Relaxed crystal structures

Ti3Pb (P63/mmc), no spin, relaxed in r2SCAN:
{"group": "P6_3/mmc", "cell": {"a": 5.952, "c": 4.8}, "sites": [["Ti", "6h", 0.8381, 0.6762, 0.25], ["Pb", "2c", "1/3", "2/3", 0.25]]}

LaPtPb (P63/mmc), relaxed in r2SCAN:
{"group": "P6_3/mmc", "cell": {"a": 4.833, "c": 7.535}, "sites": [["La", "2a", 0, 0, 0], ["Pt", "2c", "1/3", "2/3", 0.25], ["Pb", "2d", "1/3", "2/3", 0.75]]}

LaCuPb (P63/mmc), relaxed in r2SCAN:
{"group": "P6_3/mmc", "cell": {"a": 4.641, "c": 8.327}, "sites": [["La", "2a", 0, 0, 0], ["Cu", "2c", "1/3", "2/3", 0.25], ["Pb", "2d", "1/3", "2/3", 0.75]]}

Pt2Pb3 (P63/mmc), relaxed in r2SCAN:
{"group": "P6_3/mmc", "cell": {"a": 4.557, "c": 13.492}, "sites": [["Pt", "4f", "1/3", "2/3", 0.1465], ["Pb", "2b", 0, 0, 0.25], ["Pb", "4f", "1/3", "2/3", 0.9274]]}

Pt3Pb4Bi (P63/mmc), relaxed in r2SCAN:
{"group": "P6_3/mmc", "cell": {"a": 4.611, "c": 21.663}, "sites": [["Pt", "2a", 0, 0, 0], ["Pt", "4f", "1/3", "2/3", 0.1861], ["Pb", "4f", "1/3", "2/3", 0.0501], ["Pb", "4e", 0, 0, 0.1402], ["Bi", "2d", "1/3", "2/3", 0.75]]}

BaPt2Pb (P63/mmc), relaxed in r2SCAN:
{"group": "P6_3/mmc", "cell": {"a": 4.726, "c": 11.089}, "sites": [["Ba", "2c", "1/3", "2/3", 0.25], ["Pb", "2a", 0, 0, 0], ["Pt", "4f", "1/3", "2/3", 0.5453]]}
